Relaxed surfaces of In3O6Ag8 (P-3)

Miller indices refer to the conventional cell with roughly a = 5.7 Å, c = 8.7 Å. A slab's termination, or an adsorbate's site, needn't be the most stable one. Unless it was free, the lattice is the bulk crystal's, which may come from another functional.

A (0001) slab (8 Ag, 3 In and 6 O atoms), relaxed in RPBE with the first 7 atoms held:
17
Lattice="5.8947 0 0 -2.9474 5.105 0 0 0 21.1677" pbc="T T F"
O 1.962 0.023 9.41
O 4.894 1.688 9.41
O 1.986 3.395 9.41
Ag 1.511 0.766 11.58
Ag 4.476 0.926 11.58
Ag 0 3.403 11.644
Ag 2.855 3.414 11.58
O 0.98 1.704 7.278
O -1.962 3.405 7.278
O 0.982 5.102 7.278
In 0 3.403 8.143
In 0 0 8.154
In 2.947 1.702 8.151
Ag 0.03 1.693 13.994
Ag 2.947 1.702 13.97
Ag -1.496 4.232 13.994
Ag 1.466 4.285 13.994

A (0001) slab (8 Ag, 3 In and 6 O atoms), relaxed in RPBE with the first 9 atoms held:
17
Lattice="5.8947 0 0 -2.9474 5.105 0 0 0 21.1677" pbc="T T F"
O 0.98 1.704 6.028
O -1.962 3.405 6.028
O 0.982 5.102 6.028
In 0 0 6.904
In 2.947 1.702 6.901
In 0 3.403 6.893
O 1.962 0.023 8.16
O 4.894 1.688 8.16
O 1.986 3.395 8.16
Ag 0 3.403 9.937
Ag 1.482 0.839 10.121
Ag 4.427 0.864 10.121
Ag 2.933 3.402 10.121
Ag 0.019 1.714 12.46
Ag 2.947 1.702 12.521
Ag -1.473 4.231 12.46
Ag 1.454 4.265 12.46

A (0001) slab (8 Ag, 3 In and 6 O atoms), relaxed in RPBE with the first 8 atoms held:
17
Lattice="5.8947 0 0 -2.9474 5.105 0 0 0 21.1677" pbc="T T F"
Ag 0.03 1.693 5.924
Ag 2.947 1.702 5.948
Ag -1.496 4.232 5.924
Ag 1.466 4.285 5.924
Ag 1.511 0.766 8.338
Ag 4.476 0.926 8.338
Ag 0 3.403 8.274
Ag 2.855 3.414 8.338
O -0.963 1.738 10.245
O 1.924 3.402 10.245
O -0.961 5.07 10.245
In 0 0 11.586
In 2.947 1.702 11.584
In 0 3.403 11.634
O 3.935 0.009 12.43
O 0.988 1.693 12.43
O 3.919 3.403 12.43

A (0001) slab with OH added as an adsorbate (8 Ag, 1 H, 3 In and 7 O atoms), relaxed in RPBE with the first 9 atoms held:
19
Lattice="5.8947 0 0 -2.9474 5.105 0 0 0 21.1677" pbc="T T F"
O 0.98 1.704 6.028
O -1.962 3.405 6.028
O 0.982 5.102 6.028
In 0 0 6.904
In 2.947 1.702 6.901
In 0 3.403 6.893
O 1.962 0.023 8.16
O 4.894 1.688 8.16
O 1.986 3.395 8.16
Ag 0.493 4.226 9.943
Ag 1.893 1.669 9.953
Ag 3.411 4.161 9.954
Ag 4.88 1.652 10.256
Ag -1.012 5.051 12.225
Ag 0.419 2.483 12.512
Ag 3.448 2.47 12.521
Ag 1.942 5.104 12.519
O 1.932 3.355 14.043
H 1.921 3.356 15.013

A (0001) slab with OH added as an adsorbate (8 Ag, 1 H, 3 In and 7 O atoms), relaxed in RPBE with the first 9 atoms held:
19
Lattice="5.8947 0 0 -2.9474 5.105 0 0 0 21.1677" pbc="T T F"
O 0.98 1.704 6.028
O -1.962 3.405 6.028
O 0.982 5.102 6.028
In 0 0 6.904
In 2.947 1.702 6.901
In 0 3.403 6.893
O 1.962 0.023 8.16
O 4.894 1.688 8.16
O 1.986 3.395 8.16
Ag 0.961 1.731 9.787
Ag 3.952 1.746 10.14
Ag 2.419 4.241 10.138
Ag -0.549 4.315 10.142
Ag 0.91 0.003 12.466
Ag 3.902 0.037 12.451
Ag -0.525 2.647 12.475
Ag 2.48 2.569 12.466
O 0.952 1.74 14.046
H 0.936 1.747 15.016

A (0001) slab (8 Ag, 3 In and 6 O atoms), relaxed in RPBE with the first 9 atoms held:
17
Lattice="5.8947 0 0 -2.9474 5.105 0 0 0 21.1677" pbc="T T F"
O 0.98 1.704 6.028
O -1.962 3.405 6.028
O 0.982 5.102 6.028
In 0 0 6.904
In 2.947 1.702 6.901
In 0 3.403 6.893
O 1.962 0.023 8.16
O 4.894 1.688 8.16
O 1.986 3.395 8.16
Ag 1.903 1.659 9.965
Ag 0.484 4.235 9.953
Ag 3.424 4.175 9.962
Ag 4.886 1.657 10.244
Ag -1.011 5.052 12.342
Ag 0.48 2.517 12.483
Ag 3.39 2.508 12.485
Ag 1.94 5.035 12.482
